Relaxed structures from a DFT study of F on C's site at the Si core of the basal 90° Shockley partial in SiC (P63mc)

They can include metastable forms and reference structures, such as a clean host or a free molecule. Learned potentials proposed many of the starting structures, and made any amorphous part.

The defect in the dipole's cell (C447FSi448, net moment 1 μB), relaxed in r2SCAN:
896
Lattice="19.5527 -20.1928 -1.5565 17.7566 20.1928 1.5522 0 0 12.3107" pbc="T T T"
Si 8.972 -2.386 -0.186
C 8.886 -5.504 -0.064
C 17.582 -17.959 -0.021
Si 19.373 -17.34 -0.014
C 19.459 -15.448 -0.015
Si 15.951 -14.779 -0.017
Si 21.246 -14.825 -0.015
C 15.977 -12.892 -0.014
C 21.284 -12.923 -0.016
Si 14.21 -12.266 -0.015
Si 19.514 -12.287 -0.014
Si 24.853 -12.315 -0.022
C 14.205 -10.394 -0.014
C 19.519 -10.396 -0.013
C 24.862 -10.405 -0.017
Si 12.428 -9.786 -0.015
Si 17.741 -9.762 -0.013
Si 23.077 -9.766 -0.014
Si 28.43 -9.764 -0.019
C 12.409 -7.913 -0.019
C 17.716 -7.871 -0.011
C 23.062 -7.861 -0.011
C 28.436 -7.836 -0.013
Si 8.88 -7.353 -0.036
Si 14.168 -7.279 -0.012
Si 19.484 -7.243 -0.009
Si 24.841 -7.223 -0.011
Si 30.224 -7.197 -0.019
C 14.126 -5.403 -0.008
C 19.429 -5.354 -0.006
C 24.799 -5.326 -0.008
C 30.243 -5.272 -0.022
Si 10.641 -4.886 -0.019
Si 5.405 -4.814 -0.023
Si 15.87 -4.747 -0.005
Si 21.193 -4.713 -0.006
Si 26.582 -4.684 -0.01
Si 32.066 -4.677 -0.017
C 10.65 -3.055 -0.008
C 5.487 -2.927 -0.02
C 15.771 -2.856 0.004
C 21.079 -2.818 -0.004
C 26.483 -2.8 -0.011
C 32.142 -2.771 -0.025
Si 13.987 -2.253 0.005
Si 3.786 -2.239 0.008
Si 19.263 -2.201 0.001
Si 24.63 -2.149 0
Si 30.351 -2.077 -0.046
C 13.786 -0.365 0.03
C 19.063 -0.316 0.009
C 24.328 -0.27 -0.001
C 36.006 -0.3 -0.008
C 4.053 -0.347 0.068
Si 5.931 0.242 0.12
Si 11.992 0.229 0.072
Si 27.48 0.407 0.405
Si 9.406 0.204 1.202
C 8.069 -3.029 1.362
Si 29.854 0.532 1.364
C 8.97 2.095 1.412
C 20.233 -17.98 1.528
C 22.122 -15.468 1.526
C 16.811 -15.424 1.522
Si 23.922 -14.854 1.519
Si 18.589 -14.805 1.523
C 13.329 -12.873 1.525
C 18.626 -12.91 1.524
C 23.954 -12.943 1.519
Si 16.861 -12.273 1.524
Si 22.178 -12.3 1.524
C 11.549 -10.407 1.525
C 16.86 -10.392 1.526
C 22.187 -10.401 1.526
C 27.537 -10.412 1.52
Si 9.772 -9.807 1.523
Si 15.084 -9.771 1.526
Si 20.405 -9.765 1.527
Si 25.756 -9.762 1.523
C 9.762 -7.942 1.511
C 15.06 -7.889 1.525
C 20.383 -7.866 1.53
C 25.753 -7.843 1.527
Si 11.527 -7.323 1.525
Si 16.821 -7.254 1.529
Si 22.158 -7.235 1.529
Si 27.538 -7.194 1.529
C 6.253 -5.458 1.514
C 11.505 -5.462 1.529
C 16.768 -5.37 1.533
C 22.107 -5.341 1.533
C 27.53 -5.274 1.532
Si 8.026 -4.878 1.456
Si 13.238 -4.785 1.53
Si 18.522 -4.727 1.534
Si 23.879 -4.694 1.533
Si 29.345 -4.624 1.518
C 2.884 -2.872 1.539
C 13.165 -2.894 1.543
C 18.409 -2.834 1.54
C 23.766 -2.796 1.536
C 29.367 -2.687 1.501
Si 6.37 -2.359 1.524
Si 11.394 -2.31 1.527
Si 16.608 -2.216 1.545
Si 21.937 -2.185 1.538
Si 27.479 -2.178 1.464
Si 33.094 -2.16 1.518
C 1.343 -0.317 1.547
C 21.716 -0.301 1.542
C 33.344 -0.268 1.495
Si 19.91 0.324 1.547
Si 35.153 0.343 1.521
Si 25.229 0.481 1.464
C 3.355 2.193 1.548
C 19.738 2.217 1.548
C 30.113 2.377 1.523
Si 5.184 2.795 1.542
Si 10.755 2.757 1.515
Si 16.159 2.822 1.549
Si 21.485 2.858 1.548
Si 31.881 2.932 1.524
C 5.251 4.695 1.533
C 10.69 4.66 1.53
C 16.071 4.713 1.545
C 31.937 4.809 1.534
Si 7.058 5.306 1.507
Si 12.472 5.317 1.54
Si 17.842 5.354 1.546
Si 28.434 5.461 1.545
C 7.078 7.227 1.525
C 12.445 7.228 1.54
C 17.8 7.25 1.545
C 23.123 7.274 1.549
C 28.429 7.325 1.542
Si 10.655 7.854 1.536
Si 16.014 7.871 1.544
Si 21.345 7.883 1.546
Si 26.654 7.914 1.548
C 10.656 9.773 1.539
C 16.005 9.767 1.543
C 21.329 9.761 1.543
C 26.644 9.775 1.538
Si 14.227 10.406 1.542
Si 19.558 10.394 1.543
Si 24.867 10.381 1.54
C 24.864 12.249 1.534
C 14.246 12.315 1.544
C 19.569 12.286 1.543
Si 16.035 12.933 1.544
Si 21.345 12.897 1.541
C 16.088 14.828 1.546
C 21.386 14.779 1.541
Si 17.885 15.451 1.546
Si 16.247 17.998 1.548
C 11.155 -0.42 1.593
C 16.395 -0.331 1.563
Si 3.151 0.301 1.564
Si 14.573 0.286 1.586
C 14.386 2.179 1.552
C 24.963 2.335 1.562
Si 26.705 2.939 1.592
C 21.405 4.743 1.55
C 26.687 4.813 1.58
Si 23.157 5.393 1.555
C 17.997 17.348 1.552
C 6.744 -0.524 1.756
C 8.276 -0.528 2.47
F 28.054 -0.578 2.81
Si 8.806 -2.358 2.905
Si 8.88 -7.34 3.045
C 8.875 -5.48 3.019
Si 10.614 -4.83 3.049
Si 30.338 -2.065 3.043
C 24.438 -0.252 3.036
C 30.684 -0.179 2.95
Si 32.499 0.388 3.014
Si 7.944 2.718 2.97
C 7.957 4.64 3.025
C 17.574 -17.959 3.056
Si 19.368 -17.34 3.063
C 19.455 -15.447 3.063
Si 15.961 -14.769 3.063
Si 21.244 -14.824 3.063
C 15.982 -12.887 3.064
C 21.283 -12.923 3.063
Si 14.212 -12.27 3.066
Si 19.512 -12.287 3.064
Si 24.855 -12.316 3.056
C 14.207 -10.399 3.065
C 19.518 -10.396 3.066
C 24.864 -10.405 3.062
Si 12.431 -9.791 3.063
Si 17.74 -9.764 3.066
Si 23.08 -9.763 3.064
Si 28.43 -9.761 3.061
C 12.416 -7.923 3.059
C 17.715 -7.872 3.068
C 23.067 -7.855 3.068
C 28.434 -7.831 3.068
Si 14.17 -7.28 3.063
Si 19.484 -7.243 3.069
Si 24.848 -7.212 3.067
Si 30.222 -7.193 3.066
C 14.129 -5.404 3.065
C 19.428 -5.354 3.073
C 24.812 -5.307 3.07
C 30.237 -5.265 3.068
Si 5.406 -4.82 3.063
Si 15.87 -4.744 3.072
Si 21.192 -4.713 3.073
Si 32.061 -4.673 3.063
Si 26.593 -4.636 3.07
C 5.493 -2.942 3.071
C 10.572 -2.936 3.057
C 15.768 -2.852 3.081
C 21.077 -2.82 3.077
C 32.13 -2.768 3.061
C 26.525 -2.71 3.062
Si 3.782 -2.249 3.077
Si 13.978 -2.246 3.087
Si 19.262 -2.201 3.079
Si 24.663 -2.139 3.056
C 3.972 -0.351 3.106
C 13.701 -0.364 3.142
C 19.055 -0.317 3.078
C 35.995 -0.298 3.067
Si 5.766 0.239 3.144
Si 0.5 0.322 3.088
Si 17.253 0.311 3.09
Si 22.577 0.351 3.061
C 6.07 2.129 3.065
C 11.665 2.121 3.087
C 17.077 2.204 3.085
C 22.373 2.238 3.088
C 32.708 2.276 3.062
Si 2.489 2.829 3.089
Si 13.457 2.783 3.091
Si 18.834 2.841 3.084
Si 24.096 2.907 3.101
Si 34.488 2.878 3.067
Si 29.31 3.008 3.086
C 13.38 4.682 3.082
C 18.747 4.728 3.084
C 24.044 4.783 3.1
C 29.308 4.857 3.083
Si 9.761 5.279 3.064
Si 15.16 5.336 3.084
Si 20.507 5.369 3.086
Si 25.794 5.431 3.102
Si 31.081 5.448 3.077
C 9.759 7.208 3.074
C 15.123 7.24 3.083
C 20.466 7.259 3.084
C 25.775 7.301 3.089
Si 7.978 7.86 3.067
Si 13.333 7.863 3.081
Si 18.685 7.877 3.083
Si 23.998 7.897 3.086
Si 29.313 7.923 3.08
C 13.329 9.771 3.081
C 18.672 9.764 3.082
C 23.984 9.765 3.08
Si 11.55 10.424 3.078
Si 16.897 10.401 3.081
Si 22.212 10.387 3.081
C 16.915 12.3 3.082
C 22.215 12.268 3.079
C 11.561 12.351 3.081
Si 18.697 12.918 3.082
Si 23.988 12.866 3.073
Si 13.358 12.961 3.081
C 18.748 14.808 3.084
C 13.397 14.865 3.081
Si 20.534 15.426 3.082
Si 15.21 15.475 3.082
C 15.31 17.374 3.083
Si 18.906 17.98 3.091
Si 11.822 0.221 3.188
C 27.567 2.319 3.173
Si 27.911 0.651 3.892
Si 8.339 0.213 4.292
C 8.055 -3.007 4.495
Si 30.039 0.583 4.548
C 8.798 2.081 4.502
C 20.232 -17.978 4.6
Si 22.039 -17.361 4.606
C 22.121 -15.466 4.6
C 16.811 -15.428 4.602
Si 23.921 -14.852 4.594
Si 18.589 -14.807 4.604
C 13.325 -12.882 4.605
C 18.625 -12.911 4.604
C 23.953 -12.942 4.595
Si 16.86 -12.275 4.605
Si 22.178 -12.298 4.6
C 11.549 -10.407 4.602
C 16.859 -10.393 4.606
C 22.188 -10.399 4.603
C 27.537 -10.412 4.596
Si 9.772 -9.808 4.598
Si 15.084 -9.77 4.604
Si 20.407 -9.762 4.604
Si 25.757 -9.759 4.601
C 9.763 -7.945 4.583
C 15.059 -7.887 4.604
C 20.387 -7.862 4.607
C 25.754 -7.836 4.606
Si 11.525 -7.32 4.589
Si 16.82 -7.253 4.607
Si 22.163 -7.228 4.607
Si 27.537 -7.182 4.608
C 6.254 -5.464 4.596
C 11.504 -5.456 4.582
C 16.767 -5.369 4.611
C 22.116 -5.331 4.612
C 27.522 -5.248 4.618
Si 8.018 -4.869 4.555
Si 13.245 -4.796 4.604
Si 18.521 -4.726 4.613
Si 23.892 -4.679 4.611
Si 29.324 -4.595 4.604
C 2.886 -2.866 4.617
C 13.179 -2.916 4.615
C 18.409 -2.833 4.618
C 23.796 -2.775 4.613
C 29.314 -2.619 4.604
Si 11.413 -2.363 4.627
Si 6.374 -2.3 4.607
Si 16.61 -2.216 4.62
Si 21.944 -2.178 4.613
Si 33.1 -2.162 4.591
C 1.357 -0.317 4.634
C 16.41 -0.33 4.628
C 21.702 -0.296 4.592
C 33.322 -0.267 4.574
Si 14.599 0.288 4.643
Si 19.9 0.325 4.609
Si 35.141 0.344 4.597
C 3.369 2.187 4.63
C 14.402 2.181 4.625
C 19.729 2.218 4.622
C 24.964 2.281 4.649
C 30.176 2.429 4.629
Si 10.686 2.685 4.599
Si 5.204 2.78 4.625
Si 16.167 2.825 4.624
Si 21.473 2.86 4.622
Si 31.918 2.964 4.615
C 10.657 4.62 4.61
C 5.258 4.685 4.613
C 16.076 4.714 4.622
C 21.401 4.746 4.624
C 26.673 4.829 4.65
C 31.954 4.829 4.616
Si 7.065 5.292 4.586
Si 12.455 5.297 4.617
Si 17.845 5.355 4.623
Si 23.149 5.407 4.627
Si 28.434 5.452 4.631
C 7.08 7.219 4.602
C 12.437 7.217 4.617
C 17.801 7.251 4.622
C 23.119 7.283 4.624
C 28.429 7.318 4.622
Si 10.653 7.855 4.613
Si 16.015 7.872 4.62
Si 21.343 7.886 4.623
Si 26.653 7.912 4.625
C 10.655 9.775 4.615
C 16.005 9.767 4.62
C 21.328 9.764 4.62
C 26.643 9.772 4.615
Si 14.227 10.409 4.618
Si 19.557 10.395 4.621
Si 24.868 10.382 4.617
C 14.246 12.318 4.618
C 19.569 12.286 4.62
C 24.865 12.253 4.611
Si 16.035 12.935 4.619
Si 21.344 12.896 4.619
C 16.086 14.83 4.62
C 21.385 14.777 4.619
Si 17.884 15.453 4.622
C 17.994 17.352 4.627
Si 16.241 18 4.622
Si 27.354 -2.076 4.674
C 6.593 -0.404 4.686
Si 3.178 0.296 4.662
Si 25.101 0.381 4.653
Si 26.668 2.977 4.693
C 11.025 -0.533 4.837
C 26.83 -0.251 4.981
C 9.482 -0.554 5.513
Si 8.972 -2.386 5.97
C 17.589 -17.962 6.136
Si 19.377 -17.341 6.141
C 19.46 -15.448 6.141
Si 15.945 -14.789 6.14
Si 21.247 -14.825 6.141
C 15.972 -12.899 6.141
C 21.285 -12.923 6.14
Si 14.208 -12.268 6.141
Si 19.514 -12.287 6.141
Si 24.853 -12.314 6.133
C 14.204 -10.396 6.141
C 19.519 -10.396 6.143
C 24.863 -10.403 6.139
Si 12.429 -9.786 6.14
Si 17.742 -9.762 6.143
Si 23.081 -9.76 6.142
Si 28.431 -9.763 6.135
C 12.409 -7.913 6.136
C 17.717 -7.871 6.145
C 23.069 -7.851 6.146
C 28.437 -7.835 6.14
Si 8.88 -7.354 6.12
Si 14.168 -7.279 6.143
Si 19.485 -7.241 6.146
Si 24.851 -7.206 6.146
Si 30.228 -7.204 6.132
C 8.886 -5.504 6.092
C 14.126 -5.402 6.147
C 30.252 -5.287 6.125
Si 10.641 -4.886 6.136
Si 5.405 -4.814 6.132
Si 32.073 -4.686 6.136
C 10.65 -3.055 6.147
C 5.487 -2.927 6.135
C 32.157 -2.781 6.13
Si 30.372 -2.108 6.119
C 35.999 -0.3 6.132
C 30.689 -0.217 6.1
Si 32.519 0.377 6.128
C 11.693 2.122 6.142
Si 7.955 2.721 6.089
C 7.96 4.643 6.124
Si 9.761 5.282 6.144
Si 7.978 7.861 6.144
C 19.43 -5.351 6.15
C 24.818 -5.297 6.154
Si 15.87 -4.746 6.15
Si 21.194 -4.709 6.15
Si 26.607 -4.632 6.183
C 15.772 -2.855 6.159
C 21.079 -2.813 6.153
C 26.549 -2.709 6.245
Si 13.987 -2.252 6.16
Si 3.786 -2.239 6.162
Si 19.263 -2.198 6.156
Si 24.633 -2.124 6.182
C 13.787 -0.365 6.186
C 4.053 -0.347 6.222
C 19.061 -0.312 6.161
C 24.221 -0.263 6.15
Si 11.993 0.23 6.228
Si 0.494 0.323 6.157
Si 17.246 0.311 6.171
Si 22.483 0.346 6.153
C 6.101 2.138 6.181
C 17.074 2.204 6.166
C 22.348 2.242 6.163
C 27.52 2.342 6.241
C 32.713 2.265 6.151
Si 13.47 2.795 6.155
Si 18.832 2.839 6.165
Si 24.065 2.934 6.169
Si 34.492 2.874 6.154
Si 29.277 2.96 6.184
C 13.386 4.689 6.157
C 18.747 4.727 6.163
C 24.033 4.801 6.164
C 29.297 4.829 6.17
Si 15.164 5.339 6.159
Si 20.507 5.369 6.165
Si 25.786 5.44 6.184
Si 31.07 5.434 6.158
C 9.76 7.21 6.15
C 15.125 7.241 6.159
C 20.466 7.259 6.163
C 25.773 7.306 6.166
Si 13.335 7.862 6.155
Si 18.685 7.877 6.161
Si 23.995 7.899 6.164
Si 29.312 7.925 6.158
C 13.331 9.769 6.155
C 18.671 9.764 6.16
C 23.983 9.766 6.157
Si 11.552 10.419 6.153
Si 16.897 10.401 6.159
Si 22.21 10.387 6.159
C 11.566 12.34 6.153
C 16.914 12.3 6.158
C 22.215 12.267 6.157
Si 18.696 12.919 6.159
Si 23.989 12.864 6.152
Si 13.361 12.957 6.155
C 18.748 14.81 6.16
C 13.402 14.86 6.153
Si 20.534 15.429 6.16
Si 15.212 15.474 6.157
C 15.314 17.374 6.157
Si 18.907 17.98 6.169
Si 5.931 0.242 6.275
Si 27.134 0.533 6.646
Si 9.406 0.204 7.357
C 8.069 -3.029 7.517
Si 8.026 -4.878 7.612
Si 25.053 0.536 7.619
C 8.97 2.095 7.567
C 20.238 -17.98 7.683
C 22.123 -15.468 7.681
C 16.813 -15.427 7.677
Si 23.922 -14.854 7.674
Si 18.59 -14.806 7.678
C 13.328 -12.875 7.68
C 18.625 -12.91 7.679
C 23.954 -12.943 7.674
Si 16.859 -12.276 7.679
Si 22.179 -12.298 7.678
C 11.549 -10.405 7.68
C 16.859 -10.394 7.68
C 22.188 -10.398 7.68
C 27.538 -10.413 7.674
Si 9.771 -9.806 7.679
Si 15.084 -9.771 7.68
Si 20.406 -9.763 7.682
Si 25.758 -9.76 7.678
C 9.762 -7.942 7.666
C 15.06 -7.889 7.68
C 20.386 -7.864 7.685
C 25.757 -7.839 7.683
Si 11.527 -7.323 7.681
Si 16.821 -7.254 7.684
Si 22.161 -7.23 7.685
Si 27.545 -7.196 7.685
C 6.253 -5.457 7.67
C 11.505 -5.462 7.684
C 16.767 -5.369 7.688
C 22.11 -5.335 7.689
C 27.552 -5.278 7.694
Si 13.238 -4.784 7.685
Si 18.521 -4.725 7.69
Si 23.883 -4.683 7.691
Si 29.379 -4.659 7.68
C 2.883 -2.872 7.693
C 13.165 -2.894 7.699
C 18.408 -2.832 7.695
C 23.764 -2.789 7.701
C 29.453 -2.762 7.679
Si 6.369 -2.359 7.679
Si 11.394 -2.31 7.682
Si 16.608 -2.215 7.701
Si 21.931 -2.178 7.699
Si 33.115 -2.17 7.674
C 11.156 -0.42 7.748
C 1.341 -0.317 7.697
C 16.398 -0.329 7.72
C 21.691 -0.295 7.71
C 33.378 -0.278 7.65
Si 3.15 0.301 7.717
Si 14.574 0.286 7.742
Si 19.896 0.326 7.709
Si 35.171 0.339 7.673
Si 29.941 0.398 7.68
C 3.355 2.192 7.702
C 14.387 2.179 7.708
C 19.73 2.219 7.706
C 30.094 2.293 7.71
C 24.907 2.394 7.723
Si 5.184 2.795 7.697
Si 10.755 2.757 7.67
Si 16.16 2.822 7.705
Si 21.474 2.861 7.707
Si 31.869 2.901 7.694
C 5.251 4.695 7.688
C 10.691 4.66 7.686
C 16.073 4.713 7.7
C 21.402 4.746 7.707
C 26.67 4.847 7.732
C 31.927 4.787 7.694
Si 7.058 5.306 7.662
Si 12.472 5.317 7.695
Si 17.844 5.354 7.702
Si 23.151 5.401 7.714
Si 28.429 5.466 7.703
C 7.078 7.227 7.679
C 12.445 7.228 7.695
C 17.801 7.25 7.7
C 23.121 7.28 7.705
C 28.427 7.328 7.696
Si 10.655 7.855 7.691
Si 16.015 7.871 7.699
Si 21.344 7.884 7.702
Si 26.652 7.916 7.704
C 10.657 9.774 7.693
C 16.005 9.767 7.697
C 21.328 9.763 7.698
C 26.643 9.777 7.693
Si 14.227 10.406 7.695
Si 19.557 10.395 7.698
Si 24.866 10.381 7.696
C 24.863 12.249 7.69
C 14.245 12.315 7.695
C 19.569 12.286 7.697
Si 16.035 12.933 7.696
Si 21.344 12.897 7.696
C 16.087 14.828 7.696
C 21.385 14.779 7.696
Si 17.884 15.451 7.699
C 17.995 17.348 7.703
Si 16.244 17.998 7.697
Si 27.656 -2.107 7.755
Si 26.662 2.993 7.771
C 6.744 -0.524 7.911
C 28.181 -0.255 7.92
C 8.276 -0.527 8.625
Si 8.805 -2.358 9.06
Si 7.944 2.718 9.125
C 17.584 -17.96 9.213
Si 19.374 -17.339 9.219
C 19.458 -15.447 9.218
Si 15.958 -14.773 9.216
Si 21.245 -14.824 9.217
C 15.981 -12.889 9.219
C 21.283 -12.923 9.216
Si 14.212 -12.268 9.219
Si 19.513 -12.287 9.218
Si 24.855 -12.316 9.211
C 14.207 -10.397 9.219
C 19.518 -10.396 9.22
C 24.864 -10.406 9.216
Si 12.431 -9.79 9.218
Si 17.74 -9.764 9.22
Si 23.081 -9.762 9.219
Si 28.432 -9.767 9.215
C 12.415 -7.923 9.214
C 17.715 -7.872 9.222
C 23.07 -7.852 9.223
C 28.44 -7.842 9.221
Si 8.88 -7.34 9.2
Si 14.17 -7.28 9.218
Si 19.483 -7.243 9.224
Si 24.852 -7.209 9.222
Si 30.229 -7.207 9.225
C 8.875 -5.48 9.175
C 14.129 -5.404 9.22
C 19.427 -5.354 9.228
C 24.822 -5.3 9.224
C 30.256 -5.29 9.232
Si 5.405 -4.819 9.219
Si 10.614 -4.83 9.205
Si 15.87 -4.744 9.227
Si 21.19 -4.712 9.228
Si 32.081 -4.694 9.223
Si 26.613 -4.634 9.22
C 5.492 -2.941 9.226
C 10.572 -2.935 9.212
C 15.768 -2.851 9.237
C 21.071 -2.819 9.233
C 32.178 -2.798 9.226
C 26.562 -2.702 9.214
Si 3.781 -2.249 9.233
Si 13.978 -2.246 9.243
Si 19.259 -2.201 9.237
Si 24.674 -2.129 9.207
Si 30.407 -2.108 9.216
C 19.055 -0.316 9.245
C 36.01 -0.301 9.223
C 24.407 -0.245 9.203
C 30.836 -0.245 9.158
Si 0.508 0.321 9.243
Si 22.561 0.353 9.232
Si 32.578 0.366 9.198
C 6.07 2.129 9.22
C 11.666 2.121 9.242
C 17.077 2.204 9.244
C 32.722 2.262 9.223
Si 2.492 2.829 9.244
Si 13.457 2.783 9.247
Si 18.834 2.841 9.244
Si 34.495 2.876 9.225
Si 29.284 3.007 9.242
C 7.957 4.641 9.18
C 13.381 4.682 9.237
C 18.747 4.728 9.242
C 29.305 4.859 9.233
Si 9.761 5.279 9.219
Si 15.161 5.336 9.24
Si 20.508 5.37 9.246
Si 31.075 5.445 9.232
C 9.759 7.208 9.229
C 15.124 7.24 9.238
C 20.467 7.259 9.242
C 25.772 7.31 9.247
Si 7.978 7.86 9.222
Si 13.335 7.862 9.236
Si 18.686 7.877 9.239
Si 23.995 7.9 9.244
Si 29.312 7.926 9.234
C 13.331 9.77 9.236
C 18.671 9.765 9.237
C 23.982 9.767 9.236
Si 11.551 10.42 9.233
Si 16.897 10.4 9.236
Si 22.21 10.388 9.237
C 11.564 12.345 9.234
C 16.914 12.3 9.236
C 22.214 12.269 9.234
Si 18.696 12.918 9.236
Si 23.987 12.867 9.228
Si 13.361 12.954 9.234
C 18.747 14.808 9.238
C 13.405 14.855 9.234
Si 20.534 15.426 9.237
Si 15.216 15.469 9.237
C 15.324 17.367 9.237
Si 18.905 17.979 9.244
C 3.97 -0.351 9.261
C 13.701 -0.364 9.298
Si 5.764 0.239 9.299
Si 11.822 0.221 9.343
Si 17.254 0.311 9.251
C 22.361 2.242 9.25
C 27.539 2.369 9.304
Si 24.076 2.929 9.275
C 24.035 4.8 9.265
Si 25.787 5.443 9.268
Si 27.902 0.556 9.614
Si 8.339 0.213 10.447
Si 30.002 0.56 10.609
Si 23.921 -14.852 10.749
C 23.954 -12.942 10.75
C 9.763 -7.944 10.739
Si 11.525 -7.32 10.744
C 11.504 -5.456 10.737
Si 8.017 -4.868 10.711
C 8.055 -3.007 10.65
C 29.324 -2.63 10.745
C 33.378 -0.276 10.748
C 8.798 2.081 10.657
Si 7.066 5.292 10.741
C 20.233 -17.978 10.758
C 22.122 -15.466 10.755
C 16.812 -15.426 10.755
Si 18.59 -14.806 10.757
C 13.328 -12.874 10.758
C 18.626 -12.91 10.758
Si 16.861 -12.274 10.758
Si 22.178 -12.299 10.754
C 11.549 -10.406 10.758
C 16.86 -10.392 10.759
C 22.187 -10.401 10.757
C 27.537 -10.415 10.752
Si 9.772 -9.807 10.754
Si 15.084 -9.769 10.758
Si 20.406 -9.764 10.759
Si 25.757 -9.763 10.755
C 15.059 -7.887 10.759
C 20.385 -7.864 10.761
C 25.754 -7.843 10.76
Si 16.82 -7.254 10.761
Si 22.161 -7.232 10.762
Si 27.541 -7.196 10.757
C 6.254 -5.463 10.751
C 16.766 -5.37 10.766
C 22.112 -5.335 10.764
C 27.53 -5.273 10.76
Si 13.244 -4.796 10.759
Si 18.52 -4.727 10.768
Si 23.888 -4.684 10.761
Si 29.329 -4.606 10.754
C 2.887 -2.866 10.774
C 13.179 -2.916 10.77
C 18.407 -2.835 10.774
C 23.787 -2.78 10.753
Si 11.413 -2.363 10.782
Si 6.373 -2.3 10.762
Si 16.609 -2.217 10.777
Si 21.943 -2.182 10.765
Si 33.121 -2.167 10.757
Si 27.368 -2.087 10.803
C 6.592 -0.404 10.841
C 1.359 -0.317 10.793
C 16.408 -0.331 10.786
C 21.721 -0.299 10.769
Si 3.179 0.296 10.819
Si 14.598 0.288 10.799
Si 19.909 0.325 10.777
Si 35.169 0.341 10.762
Si 25.172 0.381 10.788
C 3.37 2.187 10.787
C 14.402 2.181 10.781
C 19.732 2.217 10.783
C 24.977 2.277 10.795
C 30.158 2.412 10.763
Si 10.686 2.685 10.754
Si 5.204 2.78 10.781
Si 16.167 2.825 10.781
Si 21.477 2.858 10.788
Si 26.688 2.96 10.84
Si 31.906 2.951 10.762
C 10.658 4.62 10.765
C 5.258 4.685 10.768
C 16.076 4.714 10.778
C 21.402 4.745 10.786
C 26.672 4.829 10.804
C 31.95 4.822 10.767
Si 12.455 5.296 10.772
Si 17.845 5.355 10.78
Si 23.15 5.408 10.795
Si 28.428 5.461 10.778
C 7.081 7.219 10.757
C 12.438 7.216 10.773
C 17.801 7.251 10.778
C 23.119 7.284 10.785
C 28.427 7.326 10.773
Si 10.654 7.854 10.768
Si 16.015 7.871 10.776
Si 21.343 7.886 10.781
Si 26.652 7.914 10.783
C 10.658 9.772 10.771
C 16.006 9.767 10.775
C 21.327 9.764 10.776
C 26.642 9.774 10.772
Si 14.228 10.407 10.774
Si 19.556 10.395 10.776
Si 24.867 10.383 10.773
C 14.246 12.315 10.775
C 19.568 12.286 10.775
C 24.864 12.254 10.767
Si 16.036 12.932 10.775
Si 21.343 12.896 10.774
C 16.089 14.827 10.776
C 21.384 14.778 10.774
Si 17.886 15.451 10.778
C 18 17.349 10.783
Si 16.25 17.997 10.779
C 11.025 -0.533 10.992
C 26.933 -0.253 10.954
C 9.482 -0.554 11.668
C 30.695 -0.196 12.192
Si 7.955 2.721 12.245
Si 0.497 0.323 12.319
Si 17.247 0.31 12.328
Si 22.548 0.343 12.316
Si 32.516 0.382 12.261
C 6.101 2.138 12.337
C 11.692 2.122 12.298
C 17.075 2.203 12.323
C 22.372 2.237 12.323
C 32.714 2.27 12.297
Si 2.487 2.832 12.319
Si 13.469 2.795 12.31
Si 18.834 2.838 12.322
Si 24.099 2.909 12.326
Si 34.492 2.876 12.304
Si 29.276 2.996 12.303
C 7.96 4.643 12.279
C 13.385 4.689 12.312
C 18.746 4.727 12.32
C 24.044 4.784 12.326
C 29.302 4.855 12.31
Si 9.761 5.282 12.299
Si 15.163 5.339 12.314
Si 20.507 5.368 12.322
Si 25.798 5.426 12.342
Si 31.074 5.445 12.306
C 9.76 7.21 12.306
C 15.125 7.241 12.314
C 20.466 7.258 12.319
C 25.776 7.299 12.326
Si 7.978 7.86 12.3
Si 13.335 7.861 12.311
Si 18.685 7.877 12.317
Si 23.999 7.896 12.322
Si 29.312 7.925 12.312
C 13.332 9.768 12.312
C 18.671 9.764 12.315
C 23.985 9.765 12.314
Si 11.552 10.417 12.312
Si 16.897 10.4 12.315
Si 22.211 10.386 12.314
C 11.568 12.337 12.316
C 16.914 12.3 12.315
C 22.215 12.267 12.312
Si 18.696 12.918 12.315
Si 23.989 12.864 12.307
Si 13.363 12.954 12.316
C 18.748 14.809 12.317
C 13.408 14.854 12.319
Si 20.535 15.429 12.316
Si 15.217 15.469 12.317
C 15.328 17.367 12.319
Si 18.908 17.98 12.327
C 27.547 2.34 12.368
